Relaxed structures: Fd-3m Ca2Ta2O7(110) on Pm-3m BaSnO3(110)

1 cell of Ca2Ta2O7(110) on 3 of BaSnO3(110), with [1-10] along [1-11]; the film is strained by −3.0% and −3.0% in the plane and +1.9% along its normal. The learned potential PET-MAD placed the film on the substrate, for up to three pairs of terminations. DFT then relaxed up to 6 Å on each side of the interface, with the rest of the substrate held and the rest of the film rigid, and the same atoms of each slab alone.

The strained slab of Fd-3m Ca2Ta2O7(110) alone (20 Ca, 70 O and 20 Ta atoms), relaxed in r2SCAN+rVV10:
110
Lattice="4.1233 5.8312 0 -8.2465 5.8312 0 0 0 33.6" pbc="T T F"
O -3.874 5.188 7.044
O -2.157 7.619 7.045
Ca -0.023 8.661 7.448
Ta -2.236 5.852 7.565
O -1.714 3.821 7.773
O -0.147 6.039 7.772
O 2.111 7.153 8.715
O 0.708 3.772 9.083
Ca -5.176 5.71 9.176
Ca -3.082 8.672 9.172
Ta -0.995 2.882 9.256
Ta 0.978 5.675 9.256
O -0.83 9.231 9.312
O -3.408 11.054 9.284
O -2.629 6.129 9.364
O -5.002 7.808 9.458
O -1.875 3.782 10.617
O -0.164 6.203 10.616
O -0.152 1.785 10.68
O 2.293 5.246 10.682
Ta -4.057 11.513 10.93
Ca -6.114 8.595 11.117
Ta -2.062 5.728 11.261
Ca -0.063 8.689 11.317
O -3.841 5.262 11.633
O -6.379 6.101 11.611
O -2.215 7.562 11.63
O -3.854 9.674 11.61
O 1.111 3.486 13.037
O -1.414 5.272 13.013
O -4.687 7.584 13.036
O 1.054 7.9 13.044
Ta -3.102 8.671 13.048
Ca -0.929 2.673 13.065
Ta -5.184 5.727 13.051
Ca 1.197 5.68 13.065
O 3.614 6.09 13.062
O -1.418 9.646 13.05
O -3.888 5.293 14.494
O -6.372 6.128 14.501
O -2.267 7.595 14.496
O -3.873 9.662 14.494
Ta -2.04 5.713 14.915
Ca -6.164 8.63 14.918
Ca 0.023 8.626 14.917
Ta -4.099 11.543 14.917
O -0.206 1.763 15.336
O -1.81 3.831 15.337
O 2.297 5.3 15.34
O -0.19 6.128 15.337
Ta -1.008 2.796 16.791
O 0.627 3.827 16.791
Ca -5.128 5.713 16.793
Ta 1.052 5.713 16.793
O -2.596 6.11 16.793
O 1.476 7.6 16.795
O -5.156 7.916 16.793
Ca -3.07 8.627 16.792
O -0.983 9.34 16.793
O -3.543 11.144 16.792
O -0.205 1.763 18.248
O -1.812 3.831 18.247
O 2.297 5.293 18.247
O -0.187 6.128 18.253
Ta -2.037 5.711 18.669
Ca -6.161 8.626 18.67
Ca 0.021 8.63 18.67
Ta -4.102 11.544 18.667
O -3.888 5.3 19.092
O -6.375 6.128 19.09
O -2.267 7.594 19.089
O -3.871 9.662 19.09
Ca -1.008 2.796 20.544
O 1.079 3.509 20.545
O -1.482 5.313 20.544
Ta -5.133 5.713 20.545
Ca 1.057 5.712 20.545
O 3.589 6.11 20.545
O -4.709 7.6 20.547
O 1.029 7.916 20.546
Ta -3.07 8.627 20.543
O -1.434 9.658 20.543
O -3.84 5.241 21.974
O -6.362 6.091 21.967
O -2.197 7.567 21.973
O -3.839 9.664 21.962
Ca -0.078 8.697 22.297
Ta -2.07 5.734 22.357
Ca -6.111 8.594 22.432
Ta -4.061 11.515 22.593
O -0.138 1.785 22.924
O -1.856 3.782 22.936
O 2.296 5.241 22.919
O -0.159 6.186 22.935
O -4.995 7.804 24.111
O -2.626 6.13 24.222
Ta -0.991 2.881 24.324
Ta 0.979 5.678 24.324
O -0.853 9.247 24.277
O -3.426 11.067 24.266
Ca -5.23 5.719 24.419
Ca -3.108 8.722 24.427
O 0.709 3.777 24.532
O 2.114 7.154 24.872
O -1.727 3.83 25.802
O -0.159 6.056 25.801
Ta -2.248 5.861 26.031
Ca -0.026 8.665 26.132
O -3.886 5.197 26.55
O -2.168 7.627 26.552
